Relaxed structures: P21/c Pb2O3(10-1) on Pnma MgB4(001)

1 cell of Pb2O3(10-1) on 2 of MgB4(001), with [010] along [100]; the film is strained by +3.1% and −3.4% in the plane and +0.4% along its normal. The learned potential PET-MAD placed the film on the substrate, for up to three pairs of terminations. DFT then relaxed up to 6 Å on each side of the interface, with the rest of the substrate held and the rest of the film rigid, and the same atoms of each slab alone.

The interface (96 B, 24 Mg, 42 O and 28 Pb atoms), relaxed in r2SCAN+rVV10:
190
Lattice="0 5.4674 0 -8.7544 0 0 0 0 57.6" pbc="T T F"
B -5.475 1.112 6.835
B -1.098 1.112 6.835
Mg -7.672 5.264 6.757
Mg -3.294 5.264 6.757
B -5.474 2.818 7.047
B -1.097 2.818 7.047
B -8.482 1.961 7.415
B -6.846 1.961 7.414
B -4.105 1.961 7.415
B -2.468 1.961 7.414
B -6.325 3.457 8.367
B -4.624 3.457 8.367
B -1.948 3.457 8.367
B -0.247 3.457 8.367
Mg -5.473 0.227 8.937
Mg -1.095 0.227 8.937
B -7.664 2.44 9.026
B -3.287 2.44 9.026
B -7.663 4.262 9.024
B -3.286 4.262 9.024
B -7.663 1.515 10.478
B -3.286 1.515 10.478
B -7.662 5.162 10.516
B -3.285 5.162 10.516
Mg -5.468 2.982 10.594
Mg -1.091 2.982 10.594
B -6.312 0.724 11.146
B -4.636 0.723 11.146
B -1.935 0.724 11.146
B -0.259 0.723 11.146
B -8.5 4.737 12.078
B -6.82 4.737 12.078
B -4.123 4.737 12.078
B -2.443 4.737 12.078
Mg -7.66 2.49 12.64
Mg -3.283 2.49 12.64
B -5.471 0.286 12.707
B -1.094 0.286 12.707
B -5.471 3.94 12.741
B -1.094 3.94 12.741
B -5.471 1.206 14.185
B -1.094 1.206 14.185
B -5.471 3.02 14.219
B -1.094 3.02 14.219
Mg -7.66 5.224 14.285
Mg -3.283 5.224 14.285
B -8.5 2.004 14.847
B -6.82 2.004 14.847
B -4.123 2.004 14.847
B -2.443 2.004 14.847
B -6.311 3.464 15.775
B -4.632 3.464 15.775
B -1.934 3.464 15.775
B -0.254 3.464 15.775
Mg -5.471 0.244 16.337
Mg -1.094 0.244 16.337
B -7.66 2.448 16.403
B -3.283 2.448 16.403
B -7.66 4.261 16.438
B -3.283 4.261 16.438
B -7.66 1.527 17.881
B -3.283 1.527 17.881
B -7.66 5.181 17.916
B -3.283 5.181 17.916
Mg -5.471 2.977 17.982
Mg -1.094 2.977 17.982
B -6.311 0.73 18.544
B -4.632 0.73 18.544
B -1.934 0.73 18.544
B -0.254 0.73 18.544
B -8.5 4.737 19.471
B -6.82 4.737 19.471
B -4.123 4.737 19.471
B -2.443 4.737 19.471
Mg -7.66 2.49 20.034
Mg -3.283 2.49 20.034
B -5.471 0.286 20.1
B -1.094 0.286 20.1
B -5.471 3.94 20.134
B -1.094 3.94 20.134
B -5.471 1.206 21.578
B -1.094 1.206 21.578
B -5.471 3.02 21.612
B -1.094 3.02 21.612
Mg -7.66 5.224 21.678
Mg -3.283 5.224 21.678
B -8.5 2.004 22.241
B -6.82 2.004 22.241
B -4.123 2.004 22.241
B -2.443 2.004 22.241
B -4.635 3.447 23.156
B -1.933 3.443 23.172
B -6.317 3.469 23.174
B -0.258 3.454 23.192
Mg -5.464 0.217 23.716
Mg -1.069 0.238 23.757
B -3.279 2.424 23.797
B -7.651 2.461 23.818
B -3.292 4.24 23.799
B -7.668 4.279 23.876
B -3.239 5.127 25.25
B -3.263 1.484 25.263
B -7.65 1.595 25.321
Mg -5.455 2.893 25.323
Mg -1.092 2.966 25.433
B -7.696 5.25 25.368
B -1.928 0.645 25.896
B -6.305 0.735 25.935
B -4.596 0.679 25.887
B -0.262 0.801 25.987
B -2.412 4.515 26.809
B -4.084 4.589 26.781
B -6.862 4.823 26.979
B -8.501 4.972 27.005
B -5.382 0.091 27.234
B -5.5 3.849 27.405
B -1.414 0.291 27.548
Mg -3.327 2.219 27.625
B -0.942 3.962 27.593
Mg -7.574 2.576 27.675
O -5.483 2.765 28.309
O -2.014 1.004 28.594
O -0.488 3.141 28.642
Pb -4.815 0.965 30.219
Pb -2.854 3.74 30.509
Pb -0.631 1.124 30.614
Pb -6.944 3.626 30.934
O -6.539 0.291 31.332
O -4.813 2.915 31.313
O -2.991 0.241 31.518
O -1.649 2.692 32.121
O -0.426 0.148 32.8
O -7.332 3.054 33.074
Pb -6.914 0.869 33.64
Pb -2.399 0.98 33.551
Pb -0.509 3.719 33.873
Pb -4.686 3.823 33.978
O -4.295 1.645 34.324
O -2.477 4.561 34.624
O -1.09 1.967 35.034
O -8.293 4.702 35.575
O -6.902 1.815 36.013
O -5.195 4.349 36.24
Pb -4.709 1.048 36.706
Pb -0.082 0.985 36.748
Pb -2.383 3.62 37.14
Pb -7.012 3.684 37.09
O -1.897 0.319 37.604
O -0.188 2.853 37.828
O -7.553 5.436 38.262
O -6.006 2.704 38.808
O -4.616 0.11 39.218
O -2.866 3.052 39.468
Pb -2.398 0.878 39.925
Pb -6.533 0.951 39.973
Pb -4.697 3.719 40.307
Pb -0.076 3.79 40.357
O -8.36 1.619 40.816
O -6.609 4.561 41.064
O -5.223 1.967 41.474
O -3.672 4.702 42.015
O -2.281 1.815 42.452
O -0.573 4.349 42.679
Pb -0.088 1.048 43.145
Pb -4.215 0.985 43.188
Pb -2.39 3.684 43.529
Pb -6.516 3.62 43.58
O -6.03 0.319 44.043
O -4.321 2.853 44.267
O -2.931 5.436 44.701
O -1.385 2.704 45.248
O -8.749 0.11 45.657
O -6.984 3.043 45.848
Pb -6.526 0.877 46.354
Pb -1.887 0.935 46.455
Pb -0.044 3.699 46.691
Pb -4.178 3.739 46.814
O -3.678 1.579 47.402
O -1.975 4.485 47.515
O -0.565 2.001 47.907
O -7.762 4.845 48.264
O -6.342 1.97 48.747
O -4.564 4.349 49.14
Pb -8.301 1.037 49.69
Pb -4.332 1.069 49.654
Pb -6.571 3.828 49.743
Pb -1.827 3.718 49.84
O -1.408 0.331 50.259
O -8.393 2.984 50.534
O -6.666 0.147 50.816

The strained slab of P21/c Pb2O3(10-1) alone (42 O and 28 Pb atoms), relaxed in r2SCAN+rVV10:
70
Lattice="0 5.4674 0 -8.7544 0 0 0 0 34.56" pbc="T T F"
O -4.566 4.524 6.625
O -2.85 1.67 6.897
O -1.089 4.341 7.181
Pb -0.662 0.953 7.581
Pb -4.664 0.836 7.702
Pb -2.938 3.621 7.749
Pb -6.879 3.606 7.754
O -6.662 0.297 8.297
O -4.89 2.698 8.682
O -3.47 5.297 9.173
O -1.909 2.667 9.519
O -0.508 0.192 9.913
O -7.564 3.077 10.019
Pb -7.06 0.929 10.609
Pb -2.436 0.971 10.741
Pb -0.594 3.735 10.96
Pb -4.715 3.798 11.079
O -4.245 1.64 11.576
O -2.484 4.556 11.766
O -1.098 1.962 12.176
O -8.301 4.697 12.717
O -6.91 1.81 13.154
O -5.203 4.344 13.381
Pb -4.717 1.043 13.847
Pb -0.09 0.98 13.89
Pb -7.019 3.679 14.232
Pb -2.391 3.615 14.282
O -1.905 0.314 14.745
O -0.196 2.848 14.97
O -7.56 5.431 15.403
O -6.014 2.699 15.95
O -4.624 0.105 16.359
O -2.874 3.047 16.61
Pb -6.541 0.946 17.114
Pb -2.406 0.873 17.067
Pb -4.705 3.713 17.448
Pb -0.084 3.785 17.498
O -8.368 1.614 17.958
O -6.617 4.556 18.206
O -5.231 1.962 18.616
O -3.679 4.697 19.156
O -2.289 1.81 19.594
O -0.581 4.344 19.821
Pb -4.223 0.98 20.329
Pb -0.096 1.043 20.287
Pb -6.524 3.615 20.721
Pb -2.398 3.679 20.671
O -6.038 0.314 21.185
O -4.329 2.848 21.409
O -2.939 5.431 21.843
O -1.393 2.699 22.389
O -0.002 0.105 22.799
O -6.992 3.038 22.99
Pb -6.534 0.872 23.496
Pb -1.894 0.93 23.596
Pb -0.052 3.694 23.833
Pb -4.186 3.734 23.955
O -3.685 1.573 24.544
O -1.983 4.48 24.657
O -0.573 1.996 25.049
O -7.769 4.84 25.405
O -6.35 1.965 25.888
O -4.572 4.344 26.282
Pb -8.309 1.032 26.831
Pb -4.34 1.065 26.795
Pb -6.579 3.823 26.885
Pb -1.835 3.713 26.982
O -1.416 0.326 27.4
O -8.401 2.979 27.676
O -6.674 0.142 27.958

The interface (96 B, 24 Mg, 42 O and 28 Pb atoms), relaxed in r2SCAN+rVV10:
190
Lattice="0 5.4674 0 -8.7544 0 0 0 0 60.48" pbc="T T F"
B -6.269 3.407 7.905
B -4.681 3.407 7.898
B -1.892 3.407 7.905
B -0.304 3.407 7.898
Mg -5.467 0.262 8.186
Mg -1.089 0.262 8.186
B -7.665 2.529 8.436
B -3.288 2.529 8.436
B -7.664 4.269 8.362
B -3.287 4.269 8.362
B -7.665 1.495 9.794
B -3.287 1.495 9.794
B -7.663 5.174 9.855
B -3.286 5.174 9.855
Mg -5.459 2.933 10.039
Mg -1.082 2.933 10.039
B -6.313 0.696 10.485
B -4.636 0.695 10.486
B -1.935 0.696 10.485
B -0.259 0.695 10.486
B -8.498 4.727 11.427
B -6.824 4.728 11.427
B -4.121 4.727 11.427
B -2.446 4.728 11.427
Mg -7.654 2.452 11.975
Mg -3.276 2.452 11.975
B -5.473 0.293 12.061
B -1.096 0.293 12.061
B -5.472 3.953 12.119
B -1.095 3.953 12.119
B -5.471 1.206 13.547
B -1.094 1.206 13.547
B -5.471 3.02 13.581
B -1.094 3.02 13.581
Mg -7.66 5.224 13.648
Mg -3.283 5.224 13.648
B -8.5 2.004 14.21
B -6.82 2.004 14.21
B -4.123 2.004 14.21
B -2.443 2.004 14.21
B -6.311 3.464 15.137
B -4.632 3.464 15.137
B -1.934 3.464 15.137
B -0.254 3.464 15.137
Mg -5.471 0.244 15.699
Mg -1.094 0.244 15.699
B -7.66 2.448 15.766
B -3.283 2.448 15.766
B -7.66 4.261 15.8
B -3.283 4.261 15.8
B -7.66 1.527 17.244
B -3.283 1.527 17.244
Mg -5.471 2.977 17.344
Mg -1.094 2.977 17.344
B -7.66 5.181 17.278
B -3.283 5.181 17.278
B -6.311 0.73 17.906
B -4.632 0.73 17.906
B -1.934 0.73 17.906
B -0.254 0.73 17.906
B -8.5 4.737 18.834
B -6.82 4.737 18.834
B -4.123 4.737 18.834
B -2.443 4.737 18.834
Mg -7.66 2.49 19.396
Mg -3.283 2.49 19.396
B -5.471 0.286 19.462
B -1.094 0.286 19.462
B -5.471 3.94 19.496
B -1.094 3.94 19.496
B -5.471 1.206 20.94
B -1.094 1.206 20.94
B -5.471 3.02 20.974
B -1.094 3.02 20.974
Mg -7.66 5.224 21.041
Mg -3.283 5.224 21.041
B -8.5 2.004 21.603
B -6.82 2.004 21.603
B -4.123 2.004 21.603
B -2.443 2.004 21.603
B -6.311 3.464 22.53
B -4.632 3.464 22.53
B -1.934 3.464 22.53
B -0.254 3.464 22.53
Mg -5.471 0.244 23.092
Mg -1.094 0.244 23.092
B -7.66 2.448 23.159
B -3.283 2.448 23.159
B -7.66 4.261 23.193
B -3.283 4.261 23.193
B -7.659 1.519 24.638
B -3.284 1.525 24.615
B -7.661 5.175 24.684
B -3.285 5.196 24.662
Mg -5.514 2.993 24.75
Mg -1.058 2.995 24.755
B -6.314 0.709 25.31
B -4.637 0.735 25.304
B -1.929 0.739 25.289
B -0.252 0.711 25.298
B -4.114 4.774 26.238
B -2.446 4.771 26.211
B -8.487 4.757 26.308
B -6.833 4.756 26.311
Mg -3.306 2.514 26.706
Mg -7.664 2.42 26.797
B -5.473 0.291 26.888
B -1.088 0.31 26.864
B -5.436 3.966 26.91
B -1.134 3.986 26.914
B -1.042 1.271 28.319
B -5.491 3.013 28.328
B -5.545 1.226 28.369
B -1.128 3.058 28.354
Mg -3.107 5.195 28.454
B -4.05 1.874 28.831
B -2.527 1.974 28.833
B -6.835 2.046 29.029
B -8.503 2.072 29.008
O -6.27 3.378 29.486
O -0.268 3.396 29.479
Mg -7.637 4.983 29.572
O -7.792 5.11 31.483
Pb -1.366 0.191 31.98
Pb -8.161 2.802 32.33
Pb -3.562 2.918 32.533
Pb -5.83 5.36 32.503
O -1.453 3.611 32.878
O -3.287 0.873 33.137
O -0.309 1.13 33.772
O -7.152 3.985 34.052
O -6.02 1.078 34.481
O -4.201 3.622 34.7
Pb -7.932 0.2 35.3
Pb -3.629 0.287 35.327
Pb -6.019 2.925 35.635
Pb -1.398 2.78 35.667
O -0.973 4.947 36.164
O -7.963 2.089 36.377
O -6.577 4.683 36.787
O -5.025 1.948 37.328
O -3.635 4.835 37.766
O -1.927 2.301 37.993
Pb -1.442 0.135 38.458
Pb -5.569 0.198 38.501
Pb -3.744 2.966 38.843
Pb -7.87 3.031 38.893
O -7.384 0.864 39.357
O -5.675 3.797 39.581
O -4.285 1.214 40.015
O -2.739 3.946 40.561
O -1.348 1.073 40.971
O -8.353 3.598 41.221
Pb -3.265 0.232 41.726
Pb -7.885 0.304 41.678
Pb -5.563 2.861 42.11
Pb -1.429 2.932 42.06
O -5.093 5.031 42.569
O -3.342 2.089 42.817
O -1.955 4.683 43.227
O -0.404 1.948 43.767
O -7.768 4.835 44.205
O -6.06 2.301 44.432
Pb -5.575 0.135 44.898
Pb -0.947 0.198 44.941
Pb -7.877 2.966 45.282
Pb -3.248 3.031 45.333
O -2.763 0.864 45.796
O -1.053 3.797 46.02
O -8.418 1.214 46.454
O -6.872 3.946 47.001
O -5.481 1.073 47.41
O -3.717 3.607 47.601
Pb -3.258 0.306 48.107
Pb -7.373 0.248 48.208
Pb -5.531 2.952 48.444
Pb -0.91 2.911 48.567
O -0.41 5.072 49.155
O -7.462 2.166 49.268
O -6.052 4.649 49.66
O -4.494 1.806 50.016
O -3.075 4.68 50.5
O -1.297 2.301 50.893
Pb -5.034 0.146 51.443
Pb -1.064 0.113 51.407
Pb -3.304 2.822 51.496
Pb -7.314 2.933 51.593
O -6.895 0.852 52.012
O -5.125 3.667 52.287
O -3.399 1.036 52.569
